Relaxed surfaces of Si (Fd-3m)

Miller indices refer to the conventional cell with roughly a = 14.7 Å. A slab's termination, or an adsorbate's site, needn't be the most stable one. Unless it was free, the lattice is the bulk crystal's, which may come from another functional.

A (111) slab (Si68), relaxed in r2SCAN:
68
Lattice="10.3831 0 0 -5.1916 8.992 0 0 0 28.4794" pbc="T T F"
Si 1.501 1.474 7.149
Si 3.691 1.474 7.149
Si -0.568 5.059 7.149
Si 5.76 5.059 7.149
Si 0.526 6.955 7.149
Si 4.665 6.955 7.149
Si 0.667 3.382 8.076
Si 4.525 3.382 8.076
Si 2.596 6.724 8.076
Si -2.596 5.297 8.172
Si -4.498 8.592 8.172
Si -0.694 8.592 8.172
Si 2.596 4.496 8.75
Si -2.596 7.493 8.918
Si 5.745 0.319 10.049
Si 9.83 0.319 10.049
Si -0.558 2.675 9.981
Si 5.75 2.675 9.981
Si 7.787 3.857 10.049
Si 2.596 8.138 9.981
Si 2.596 4.496 11.083
Si -2.596 7.493 11.258
Si 0.682 3.391 11.856
Si 4.51 3.391 11.856
Si 2.596 6.706 11.856
Si -2.596 5.243 11.987
Si -4.544 8.618 11.987
Si -0.647 8.618 11.987
Si 1.402 1.545 13.144
Si 3.79 1.545 13.144
Si -0.557 4.938 13.144
Si 5.749 4.938 13.144
Si 0.637 7.006 13.144
Si 4.555 7.006 13.144
Si 0.637 1.986 15.336
Si 4.555 1.986 15.336
Si -0.557 4.054 15.336
Si 5.749 4.054 15.336
Si 1.402 7.447 15.336
Si 3.79 7.447 15.336
Si 5.839 0.374 16.492
Si 9.736 0.374 16.492
Si 7.787 3.749 16.492
Si 2.596 2.286 16.624
Si 0.682 5.601 16.624
Si 4.51 5.601 16.624
Si 7.787 1.499 17.222
Si 2.596 4.496 17.397
Si -2.596 5.135 18.431
Si -4.638 8.673 18.431
Si -0.553 8.673 18.431
Si 2.596 0.854 18.499
Si -0.558 6.317 18.499
Si 5.75 6.317 18.499
Si 7.787 1.499 19.561
Si 2.596 4.496 19.73
Si 5.885 0.4 20.308
Si 9.69 0.4 20.308
Si 7.787 3.695 20.308
Si 2.596 2.268 20.404
Si 0.667 5.61 20.404
Si 4.525 5.61 20.404
Si 0.526 2.037 21.33
Si 4.665 2.037 21.33
Si -0.568 3.933 21.33
Si 5.76 3.933 21.33
Si 1.501 7.518 21.33
Si 3.691 7.518 21.33

A (100) slab (Si68), relaxed in r2SCAN:
68
Lattice="10.3831 0 0 0 10.3831 0 0 0 27.4362" pbc="T T F"
Si 5.666 0 7.358
Si 9.908 0 7.358
Si 0.588 1.979 7.419
Si 4.603 1.979 7.419
Si 0.588 8.404 7.419
Si 4.603 8.404 7.419
Si 7.787 0 8.202
Si 2.596 1.191 8.276
Si 2.596 9.192 8.276
Si 6.701 5.192 8.709
Si 8.874 5.192 8.709
Si 5.814 3.105 9.078
Si 9.761 3.105 9.078
Si 5.814 7.278 9.078
Si 9.761 7.278 9.078
Si 7.787 1.898 9.547
Si 7.787 8.485 9.547
Si 2.596 1.91 10.543
Si 2.596 8.473 10.543
Si 0.657 3.139 11.058
Si 4.535 3.139 11.058
Si 0.657 7.245 11.058
Si 4.535 7.245 11.058
Si 7.787 1.193 11.804
Si 7.787 9.19 11.804
Si 2.596 0 11.884
Si 1.404 5.192 11.956
Si 3.788 5.192 11.956
Si 5.747 1.95 12.728
Si 9.828 1.95 12.728
Si 5.747 8.433 12.728
Si 9.828 8.433 12.728
Si 0.682 0 13.231
Si 4.509 0 13.231
Si 0.682 5.192 14.206
Si 4.509 5.192 14.206
Si 5.747 3.241 14.708
Si 9.828 3.241 14.708
Si 5.747 7.142 14.708
Si 9.828 7.142 14.708
Si 1.404 0 15.481
Si 3.788 0 15.481
Si 7.787 3.998 15.632
Si 2.596 5.192 15.552
Si 7.787 6.385 15.632
Si 0.657 2.053 16.378
Si 4.535 2.053 16.378
Si 0.657 8.33 16.378
Si 4.535 8.33 16.378
Si 2.596 3.281 16.893
Si 2.596 7.102 16.893
Si 7.787 3.293 17.889
Si 7.787 7.09 17.889
Si 5.814 2.086 18.359
Si 9.761 2.086 18.359
Si 5.814 8.297 18.359
Si 9.761 8.297 18.359
Si 6.701 0 18.727
Si 8.874 0 18.727
Si 2.596 4.001 19.16
Si 7.787 5.192 19.234
Si 2.596 6.382 19.16
Si 0.588 3.212 20.017
Si 4.603 3.212 20.017
Si 0.588 7.171 20.017
Si 4.603 7.171 20.017
Si 5.666 5.192 20.079
Si 9.908 5.192 20.079

A (311) slab (Si102), relaxed in r2SCAN:
102
Lattice="10.3831 0 0 -5.1916 17.2184 0 0 0 26.2473" pbc="T T F"
Si 0.392 1.693 6.685
Si 3.768 3.969 7.103
Si 2.317 0.621 7.305
Si 4.253 1.833 7.473
Si 1.578 3.488 7.494
Si 5.807 7.214 7.693
Si -0.5 7.113 7.828
Si 5.607 12.734 7.851
Si 2.545 17.164 7.892
Si -0.664 12.771 8.085
Si -2.737 13.625 8.317
Si 0.563 8.957 8.428
Si 4.761 8.978 8.509
Si 2.544 15.11 8.636
Si 9.711 0.878 8.672
Si 4.607 5.469 8.673
Si -2.659 15.974 8.699
Si 5.819 0.831 8.831
Si 0.7 5.311 8.762
Si 7.81 7.51 8.812
Si 2.645 8.582 9.279
Si -0.561 10.793 9.33
Si 5.808 10.88 9.316
Si 4.55 14.227 9.339
Si 0.563 14.244 9.397
Si 2.63 6.287 9.661
Si -2.58 9.7 9.788
Si -4.724 16.277 9.75
Si -0.602 16.262 9.778
Si 8.989 2.312 10.419
Si 6.61 2.326 10.463
Si -0.653 4.541 10.521
Si 5.866 4.558 10.464
Si 7.801 5.893 10.537
Si 2.631 9.771 11.295
Si 0.671 11.093 11.351
Si 4.574 11.122 11.353
Si 1.392 13.334 11.421
Si 3.782 13.341 11.4
Si 2.611 5.99 12.005
Si -2.589 9.364 12.132
Si -4.67 16.589 12.089
Si -0.564 16.587 12.113
Si 5.871 1.342 12.473
Si 9.684 1.349 12.464
Si 0.564 4.918 12.526
Si 4.658 4.924 12.491
Si 7.796 7.064 12.557
Si 2.619 8.154 13.016
Si -0.637 10.255 13.125
Si 5.853 10.256 13.14
Si 0.637 14.79 13.122
Si 4.53 14.789 13.107
Si -2.619 16.891 13.232
Si 7.778 0.763 13.691
Si 4.627 2.908 13.722
Si 0.534 2.902 13.757
Si -0.679 6.485 13.774
Si 5.891 6.478 13.784
Si 0.564 8.458 14.134
Si 2.589 15.681 14.116
Si 2.581 1.837 14.242
Si 4.67 8.456 14.159
Si -1.392 11.711 14.827
Si 6.601 11.704 14.847
Si 5.809 13.923 14.894
Si -0.671 13.952 14.897
Si -2.631 15.274 14.952
Si 7.774 1.933 15.71
Si 5.845 3.285 15.726
Si -0.674 3.269 15.783
Si -1.418 5.501 15.784
Si 6.585 5.514 15.828
Si 0.602 8.783 16.469
Si 4.724 8.768 16.497
Si 2.58 15.345 16.459
Si 2.561 1.54 16.587
Si -0.563 10.801 16.85
Si 5.833 10.818 16.909
Si 4.575 14.165 16.931
Si 0.561 14.252 16.917
Si -2.645 16.463 16.969
Si 7.765 0.316 17.435
Si -0.628 6.995 17.416
Si 4.492 2.515 17.485
Si 2.659 9.071 17.548
Si 0.584 2.358 17.574
Si 5.864 6.948 17.575
Si -2.544 9.935 17.611
Si -4.761 16.067 17.739
Si -0.563 16.088 17.819
Si 2.737 11.42 17.931
Si 0.664 12.274 18.162
Si 5.692 0.714 18.419
Si 7.839 7.881 18.355
Si 4.776 12.311 18.397
Si 9.767 0.612 18.554
Si 3.613 4.338 18.753
Si 0.938 5.993 18.775
Si 2.875 7.205 18.942
Si 1.424 3.857 19.144
Si 4.8 6.134 19.563

A (331) slab (Si136), relaxed in r2SCAN:
136
Lattice="10.3831 0 0 5.1916 22.6295 0 0 0 27.0362" pbc="T T F"
Si 4.453 2.616 6.826
Si 7.884 15.099 6.788
Si 9.689 0.579 7.147
Si 9.758 4.693 7.405
Si 10.686 2.586 7.505
Si 5.709 1.033 7.805
Si 9.218 11.161 7.841
Si 6.332 13.748 7.822
Si 9.11 13.485 7.937
Si 5.693 4.088 8.021
Si 9.879 19.767 8.05
Si 2.527 2.39 8.16
Si 7.842 18.843 8.267
Si 5.831 19.772 8.347
Si 7.916 1.429 8.397
Si 7.024 11.664 8.373
Si 7.932 3.788 8.582
Si 12.917 15.21 8.682
Si 7.784 16.571 8.686
Si 5.649 22.023 8.846
Si 9.783 21.929 8.938
Si 3.792 7.652 8.96
Si 12.943 17.385 8.981
Si 10.977 5.392 9.315
Si 4.665 14.486 9.316
Si 2.544 0.367 9.375
Si 4.462 5.47 9.442
Si 12.004 7.469 9.405
Si 10.806 14.463 9.358
Si 10.962 18.389 9.62
Si 2.55 4.152 9.691
Si 4.563 18.335 9.666
Si 5.853 16.403 10.052
Si 9.7 16.428 10.058
Si 9.727 10.952 10.179
Si 5.871 10.972 10.291
Si 7.777 0.583 10.581
Si 4.561 9.033 10.675
Si 11.037 9.082 10.751
Si 7.785 4.377 10.899
Si 11.06 21.901 10.92
Si 14.867 21.9 10.897
Si 10.913 12.842 11.041
Si 4.653 12.87 11.025
Si 5.738 5.436 11.435
Si 9.836 5.436 11.399
Si 11.772 19.708 11.416
Si 14.157 19.71 11.425
Si 7.819 10.737 11.578
Si 2.583 0.935 11.694
Si 2.625 9.854 11.777
Si 2.587 3.296 11.872
Si 12.981 12.197 11.966
Si 7.78 2.352 12.11
Si 5.749 7.66 12.229
Si 9.848 7.651 12.236
Si 6.597 16.021 12.27
Si 8.979 16.026 12.273
Si 0.548 0.22 12.657
Si 4.619 0.227 12.673
Si 7.799 8.696 12.76
Si 5.881 13.831 12.796
Si 9.683 13.825 12.794
Si 4.538 4.069 12.974
Si 11.024 4.076 12.963
Si 7.779 12.503 13.108
Si 5.827 2.142 13.423
Si 9.741 2.145 13.418
Si 4.556 19.296 13.613
Si 11.025 19.293 13.618
Si 2.604 8.935 13.928
Si 5.845 17.37 14.062
Si 9.742 17.362 14.073
Si 4.502 7.607 14.241
Si 11.083 7.613 14.243
Si 12.967 12.743 14.277
Si 5.764 21.212 14.363
Si 9.835 21.218 14.379
Si 1.404 5.413 14.763
Si 3.786 5.418 14.767
Si 4.634 13.778 14.807
Si 10.918 13.788 14.8
Si 12.986 19.086 14.926
Si 7.786 9.242 15.071
Si 7.796 18.143 15.165
Si 7.758 11.585 15.259
Si 7.8 20.503 15.342
Si 2.564 10.701 15.458
Si 6.609 1.728 15.611
Si 8.994 1.731 15.62
Si 4.645 16.002 15.602
Si 10.93 16.002 15.637
Si 5.73 8.569 16.011
Si 9.853 8.597 15.995
Si 12.981 17.061 16.137
Si 11.091 22.168 16.14
Si 14.898 22.167 16.117
Si 9.729 12.357 16.285
Si 5.823 12.406 16.361
Si 12.989 20.856 16.455
Si 4.512 10.467 16.745
Si 11.039 10.486 16.857
Si 4.53 5.036 16.984
Si 11.066 5.01 16.978
Si 7.834 17.287 17.345
Si 9.805 3.05 17.416
Si 5.82 3.103 17.37
Si 8.762 13.969 17.631
Si 5.921 15.969 17.594
Si 5.718 6.953 17.72
Si 9.96 6.976 17.679
Si 9.789 16.046 17.721
Si 7.839 21.071 17.662
Si 7.823 4.054 18.055
Si 6.591 13.787 18.076
Si 5.792 22.139 18.098
Si 9.926 22.045 18.19
Si 2.599 4.868 18.35
Si 7.849 6.228 18.354
Si 12.834 17.651 18.454
Si 12.85 20.009 18.639
Si 4.552 1.666 18.689
Si 3.359 9.775 18.663
Si 2.541 2.595 18.769
Si 7.857 19.049 18.876
Si 0.504 1.671 18.986
Si 4.69 17.35 19.016
Si 11.656 7.953 19.1
Si 4.051 7.691 19.214
Si 11.549 10.277 19.195
Si 15.057 20.405 19.231
Si 10.081 18.852 19.531
Si 11.008 16.745 19.631
Si 11.078 20.859 19.89
Si 2.499 6.339 20.248
Si 5.93 18.822 20.211
